Relaxed surfaces of GaAl7Ag4Na4O16 (P1)

Miller indices refer to the conventional cell with roughly a = 10.7 Å, b = 5.5 Å, c = 8.8 Å, alpha = 90.0°, beta = 127.4°, gamma = 90.0°. A slab's termination, or an adsorbate's site, needn't be the most stable one. Unless it was free, the lattice is the bulk crystal's, which may come from another functional.

A (100) slab (8 Ag, 14 Al, 2 Ga, 8 Na and 32 O atoms), relaxed in r2SCAN with the first 31 atoms held:
64
Lattice="5.4438 0 0 0.0103 8.7807 0 0 0 30.7366" pbc="T T F"
Na 3.719 4.902 11.634
O 3.876 1.325 12.124
O 1.581 5.699 12.097
Ag 1.037 3.493 12.652
Ag 4.401 7.873 12.672
O 1.227 8.148 13.505
O 4.261 3.776 13.594
Al 3.744 2.104 13.7
Al 1.707 6.465 13.682
O 2.056 2.132 14.234
O 3.391 6.418 14.223
Al 4.432 5.09 14.749
Ga 1.021 0.702 14.751
O 0.678 5.592 14.824
O 4.686 1.164 14.868
Na 1.744 3.766 15.875
Na 3.717 8.089 15.869
O 3.903 4.554 16.338
O 1.598 0.099 16.384
Ag 4.394 2.315 16.925
Ag 1.035 6.681 16.917
O 1.211 2.592 17.815
O 4.237 6.991 17.847
Al 1.701 0.912 17.949
Al 3.765 5.301 17.931
O 2.07 5.236 18.445
O 3.387 0.869 18.489
Al 1.036 3.906 18.975
Al 4.429 8.309 18.996
O 0.671 0.008 19.067
O 4.785 4.393 19.057
Na 3.724 1.804 7.596
Na 1.741 6.194 7.588
O 1.484 2.353 7.871
O 3.987 6.748 7.869
Ag 1.242 0.366 8.623
Ag 4.201 4.759 8.639
O 4.257 0.489 9.4
Al 1.647 3.179 9.4
O 1.18 4.875 9.379
Al 3.814 7.57 9.398
O 3.392 3.126 9.91
O 2.063 7.507 9.888
Al 4.432 1.82 10.529
Al 1.022 6.205 10.511
O 0.672 2.333 10.643
O 4.786 6.73 10.645
Na 1.771 0.476 11.578
Na 3.683 2.562 20.019
Na 1.813 6.953 19.954
O 1.566 3.369 20.562
O 3.9 7.793 20.596
Ag 1.105 1.162 21.127
Ag 4.387 5.577 21.14
O 1.311 5.829 21.917
O 4.272 1.42 22.058
Al 1.743 4.134 22.16
Al 3.758 8.529 22.207
O 3.426 4.058 22.598
O 2.082 8.572 22.701
Al 4.604 2.879 22.872
Ga 0.904 7.267 22.893
O 0.716 3.324 23.289
O 4.697 7.603 23.345

A (100) slab (8 Ag, 14 Al, 2 Ga, 8 Na and 32 O atoms), relaxed in r2SCAN with the first 31 atoms held:
64
Lattice="5.4438 0 0 0.0103 8.7807 0 0 0 30.8471" pbc="T T F"
O 4.261 3.776 11.647
Al 1.707 6.465 11.735
Al 3.744 2.104 11.754
O 2.056 2.132 12.287
O 3.391 6.418 12.277
Ga 1.021 0.702 12.805
Al 4.432 5.09 12.802
O 4.686 1.164 12.921
O 0.678 5.592 12.877
Na 1.744 3.766 13.928
Na 3.717 8.089 13.922
O 1.598 0.099 14.437
O 3.903 4.554 14.391
Ag 4.394 2.315 14.979
Ag 1.035 6.681 14.97
O 1.211 2.592 15.869
O 4.237 6.991 15.901
Al 1.701 0.912 16.002
Al 3.765 5.301 15.985
O 3.387 0.869 16.542
O 2.07 5.236 16.498
Al 1.036 3.906 17.028
Al 4.429 8.309 17.05
O 0.671 0.008 17.12
O 4.785 4.393 17.11
Na 3.722 2.568 18.146
Na 1.762 6.954 18.098
O 1.584 3.366 18.609
O 3.889 7.772 18.636
Ag 1.04 1.159 19.164
Ag 4.404 5.539 19.184
O 4.25 0.603 7.448
O 1.185 4.992 7.425
Al 1.713 3.491 7.924
Al 3.739 7.873 7.925
O 3.355 3.254 8.222
O 2.094 7.637 8.2
Al 1.054 6.294 8.541
Al 4.394 1.909 8.556
O 0.643 2.384 8.668
O 4.806 6.772 8.679
Na 1.645 0.571 9.612
Na 3.807 4.96 9.646
O 3.9 1.316 10.182
O 1.562 5.691 10.156
Ag 1.052 3.538 10.772
Ag 4.38 7.92 10.803
O 1.23 8.149 11.573
O 1.23 5.83 20.033
O 4.249 1.454 20.109
Al 1.725 4.147 20.171
Al 3.741 8.557 20.198
O 3.397 4.108 20.753
O 2.065 8.593 20.778
Al 4.417 2.761 21.297
O 0.696 3.227 21.313
Ga 1.059 7.142 21.338
O 4.686 7.59 21.382
Na 1.841 1.535 22.389
Na 3.615 5.838 22.417
O 3.93 2.314 22.912
Ag 4.527 0.311 22.986
Ag 0.878 4.651 22.981
O 1.563 6.629 23.012

A (10-1) slab (8 Ag, 14 Al, 2 Ga, 8 Na and 32 O atoms), relaxed in r2SCAN with the first 31 atoms held:
64
Lattice="5.4438 0 0 0.0028 8.7746 0 0 0 30.7786" pbc="T T F"
O 3.387 2.862 11.624
Al 1.701 2.33 11.727
Al 3.747 6.692 11.708
O 0.671 3.648 12.301
O 4.689 8.067 12.303
Al 4.418 3.708 12.782
Ga 1.023 8.078 12.78
O 1.598 1.037 12.926
O 3.878 5.38 12.878
Na 3.706 0.751 13.826
Na 1.752 5.079 13.809
O 4.227 2.951 14.359
O 1.219 7.231 14.398
Ag 1.025 2.136 14.904
Ag 4.393 6.501 14.884
O 2.06 3.993 15.891
O 3.383 8.384 15.874
Al 3.754 3.481 15.965
Al 1.699 7.849 15.973
O 0.668 0.408 16.511
O 4.774 4.808 16.541
Al 4.421 0.469 17.015
Al 1.026 4.858 17.032
O 3.892 2.144 17.109
O 1.574 6.526 17.133
Na 1.733 1.906 17.992
Na 3.712 6.291 18.025
O 1.201 4.089 18.607
O 4.254 8.48 18.588
Ag 4.383 3.305 19.111
Ag 1.029 7.647 19.112
O 2.028 1.505 7.522
O 3.441 5.904 7.507
Al 3.637 1.211 7.881
Al 1.837 5.597 7.872
O 0.7 6.824 8.049
O 4.769 2.444 8.071
Al 1 2.455 8.54
Al 4.473 6.842 8.53
O 1.535 4.12 8.661
O 3.954 8.512 8.668
Na 1.667 8.378 9.431
Na 3.792 3.985 9.463
O 4.302 6.131 10.144
O 1.179 1.751 10.158
Ag 4.411 0.98 10.74
Ag 1.034 5.319 10.732
O 2.064 7.22 11.512
O 2.042 0.791 19.947
O 3.377 5.201 20.027
Al 3.713 0.269 20.159
Al 1.703 4.663 20.185
O 4.672 1.619 20.808
O 0.666 5.974 20.79
Al 4.383 6.002 21.247
Ga 1.036 1.573 21.291
O 3.814 7.685 21.291
O 1.616 3.345 21.378
Na 3.538 3 22.416
Na 1.953 7.284 22.459
O 4.073 5.296 22.82
O 1.362 0.765 22.892
Ag 0.526 4.347 23.032
Ag 4.899 8.593 23.006

A (010) slab (8 Ag, 14 Al, 2 Ga, 8 Na and 32 O atoms), relaxed in r2SCAN with the first 32 atoms held:
64
Lattice="8.7746 0 0 2.3354 8.4645 0 0 0 24.3857" pbc="T T F"
O 9.183 3.194 10.141
O 5.984 7.449 10.138
Ag 2.136 1.587 10.496
Al 4.859 3.715 10.499
Ag 7.647 5.795 10.504
Ga 10.414 7.927 10.49
O 7.232 1.08 10.688
O 4.09 5.29 10.676
O 6.526 3.815 11.046
O 3.373 8.073 11.067
Na 5.079 0.491 11.221
Al 7.85 2.655 11.17
Na 1.907 4.674 11.209
Al 4.666 6.874 11.169
O 3.994 2.573 11.532
O 9.535 6.685 11.525
O 8.385 2.554 12.854
O 5.198 6.769 12.854
Na 0.752 0.506 13.177
Al 3.482 2.645 13.227
Na 6.292 4.704 13.186
Al 9.028 6.852 13.212
O 7.716 8.022 13.346
O 2.145 3.788 13.366
O 2.952 1.037 13.697
O 8.481 5.267 13.728
Ag 6.503 1.563 13.863
Al 9.245 3.693 13.896
Ag 3.307 5.789 13.86
Al 6.044 7.925 13.886
O 4.809 3.219 14.247
O 10.404 7.446 14.155
Na 0.715 0.336 7.45
O 8.339 2.33 7.47
Na 6.226 4.593 7.483
O 5.096 6.602 7.471
Ag 6.577 1.319 7.942
O 2.075 3.737 7.946
Ag 3.344 5.566 7.932
O 7.638 7.957 7.932
O 2.858 0.933 8.143
O 8.381 5.137 8.141
Al 3.277 2.572 8.245
Al 8.822 6.771 8.223
Al 9.131 3.538 8.382
Al 5.922 7.789 8.38
O 10.363 7.312 8.73
O 4.785 3.123 8.823
O 9.138 3.074 15.561
O 5.982 7.368 15.575
Al 4.738 3.599 15.993
Ga 10.276 7.73 16.011
Al 7.624 2.548 16.142
Al 4.461 6.838 16.134
O 4.026 5.209 16.203
O 7.125 0.929 16.264
Ag 7.728 5.568 16.416
Ag 2.15 1.371 16.458
O 6.445 3.732 16.465
O 3.29 8.024 16.462
Na 4.968 0.475 16.904
O 3.829 2.492 16.926
Na 1.944 4.462 16.938
O 9.556 6.431 16.98

A (011) slab (12 Ag, 21 Al, 3 Ga, 12 Na and 48 O atoms), relaxed in r2SCAN with the first 34 atoms held:
96
Lattice="10.3246 0 0 4.8591 9.1235 0 0 0 27.7019" pbc="T T F"
Na 6.262 0.63 11.707
Na 3.576 5.14 11.702
O 12.761 7.133 12.139
O 5.177 2.677 12.196
Al 6.457 3.894 12.229
Ga 14.054 8.44 12.215
O 8.372 0.921 12.559
O 5.711 5.45 12.58
O 3.149 0.773 12.823
Al 11.262 3.664 12.755
O 10.702 5.328 12.834
Al 8.55 8.224 12.756
O 2.64 3.59 13.191
O 10.256 8.156 13.184
Al 3.849 2.309 13.31
Al 11.441 6.854 13.285
O 7.585 3.485 13.514
O 4.899 8.052 13.573
Al 8.644 2.109 13.828
Al 5.942 6.652 13.839
O 10.319 2.672 13.869
O 7.606 7.252 13.885
Ag 1.275 0.729 14.396
Ag 8.825 5.274 14.372
Ag 6.079 0.51 14.887
Ag 3.368 5.063 14.893
O 12.113 6.837 14.922
O 4.438 2.259 14.977
O 8.211 1.379 15.38
Na 6.26 3.681 15.418
O 5.506 5.917 15.39
Na 13.869 8.274 15.431
Na 11.031 3.414 15.995
Na 8.252 8.027 16
Na 6.507 6.899 7.401
O 7.862 4.691 7.831
O 5.333 8.82 7.817
O 11.298 2.798 8.186
O 8.639 7.359 8.204
Ga 1.418 1.116 8.293
Al 9.083 5.725 8.323
O 13.459 7.114 8.399
O 5.933 2.588 8.451
O 8.244 0.782 8.783
Al 6.587 1.07 8.766
O 5.405 5.378 8.776
Al 3.732 5.592 8.79
Al 6.639 4.11 8.926
Al 14.256 8.599 8.878
O 2.833 0.737 9.335
O 10.386 5.273 9.304
Al 11.437 3.873 9.547
Al 8.769 8.481 9.543
O 2.778 4.475 9.629
O 10.435 9.084 9.579
Ag 11.665 7.091 10.142
Ag 4.114 2.509 10.161
O 4.579 8.558 10.544
Ag 8.874 2.256 10.611
O 7.225 4.036 10.611
Ag 6.192 6.844 10.718
O 11.04 3.093 11.07
O 8.379 7.657 11.055
Na 1.466 0.875 11.347
Na 9.047 5.398 11.352
O 2.278 0.976 16.415
O 9.896 5.424 16.361
Ga 11.168 6.751 16.518
Al 3.579 2.165 16.552
O 10.362 8.378 16.713
O 2.89 3.762 16.84
O 7.849 3.604 17.034
Al 8.391 1.935 17.068
Al 5.685 6.487 17.083
O 5.164 8.17 17.101
O 10.097 1.848 17.445
O 7.379 6.373 17.484
Al 1.01 0.587 17.642
Al 8.613 5.111 17.568
O 12.419 6.413 17.784
O 4.666 1.702 17.863
Al 5.762 0.295 18.146
O 7.393 0.963 18.11
Al 3.028 4.958 18.169
O 4.742 5.498 18.207
Ag 5.889 3.553 18.32
Ag 13.559 8.281 18.477
Ag 10.736 3.405 19.071
O 9.182 5.032 19.202
O 1.604 0.612 19.268
Ag 8.262 8.778 19.497
O 2.336 4.342 19.636
O 10.281 8.456 19.553
Na 7.319 6.124 19.837
Na 11.008 6.314 19.769
Na 3.051 2.306 19.924

A (01-1) slab (12 Ag, 21 Al, 3 Ga, 12 Na and 48 O atoms), relaxed in r2SCAN with the first 34 atoms held:
96
Lattice="10.3259 0 0 -4.8505 9.1176 0 0 0 27.7307" pbc="T T F"
Na 8.115 1.239 11.732
Na 0.552 5.803 11.705
Na 3.353 1.044 12.344
O 4.977 2.768 12.346
Na 6.055 5.545 12.33
O -2.717 7.289 12.392
O 1.225 1.934 12.752
Ag 3.203 4.23 12.805
O 3.941 6.5 12.773
Ag -4.411 8.813 12.843
Ag -1.643 4.014 13.32
Ag 1.096 8.594 13.332
O 7.122 1.504 13.847
O -0.511 6.056 13.757
Al 5.813 2.694 13.906
Al -1.805 7.254 13.908
O 6.521 4.275 14.245
O -1.073 8.827 14.22
Al 0.998 2.467 14.424
Al 3.74 7.061 14.437
O 1.635 4.111 14.53
O 4.325 8.721 14.556
O -0.689 2.416 14.907
O 2.056 7.047 14.946
Al 8.428 1.138 14.977
Ga 0.819 5.69 14.978
O 4.625 2.29 15.135
O -2.955 6.86 15.173
Al 3.604 0.904 15.501
O 1.921 1.439 15.531
Al 6.343 5.476 15.517
O 4.667 6.033 15.541
Na 3.417 4.075 15.999
Na -4.197 8.629 16.026
Na 3.334 7.776 7.808
Na -1.644 5.819 7.886
Na 0.292 2.635 7.953
O 9.643 0.262 8.083
O 1.867 4.259 8.163
Ag 1.175 6.187 8.244
O -1.704 3.644 8.5
O 1.157 8.227 8.479
Ag 7.92 1.515 8.638
Ag 3.179 1.346 9.28
Ag 5.773 5.816 9.411
O -3.401 7.766 9.417
Al -4.666 9.044 9.548
O 4.251 3.309 9.607
Al 2.858 4.396 9.585
O 3.562 6.026 9.9
O 0.999 1.432 9.997
Al -1.855 4.155 10.149
Al 0.889 8.769 10.099
O -1.28 5.828 10.223
O 6.296 1.328 10.286
Ga -2.058 7.419 10.639
Al 5.564 2.871 10.663
O 6.791 4.131 10.716
O -0.799 8.756 10.67
O 4.558 8.566 10.88
O 1.808 4.045 10.985
Al 0.763 2.661 11.209
Al 3.469 7.218 11.193
O -0.926 3.175 11.319
O 1.808 7.813 11.325
Na -1.46 3.886 16.391
Na 1.325 8.532 16.396
O 7.814 1.077 16.656
O 0.171 5.54 16.745
Ag -1.504 7.13 17.028
O 4.055 0.27 17.116
Ag 6.047 2.578 17.089
O 6.805 4.87 17.142
Ag 1.271 2.365 17.533
Ag 4.019 6.916 17.567
O 2.441 4.375 18.079
O 5.157 9.017 18.098
Al 8.667 1.062 18.195
Al 1.149 5.579 18.216
O 1.849 7.175 18.449
O -0.921 2.645 18.46
Al 3.87 0.797 18.814
Al 6.633 5.448 18.82
Al -3.734 8.706 18.938
O 4.562 2.401 18.952
Ga 3.94 4.044 19.004
O -3.134 7.128 18.959
O 2.191 0.826 19.316
O 4.955 5.445 19.334
Al -1.12 4.019 19.428
Al 1.552 8.558 19.408
O 7.617 0.586 19.485
O 0.131 5.158 19.579
O -0.082 8.772 19.814
O 7.718 4.628 19.902
Na -1.271 6.865 20.318
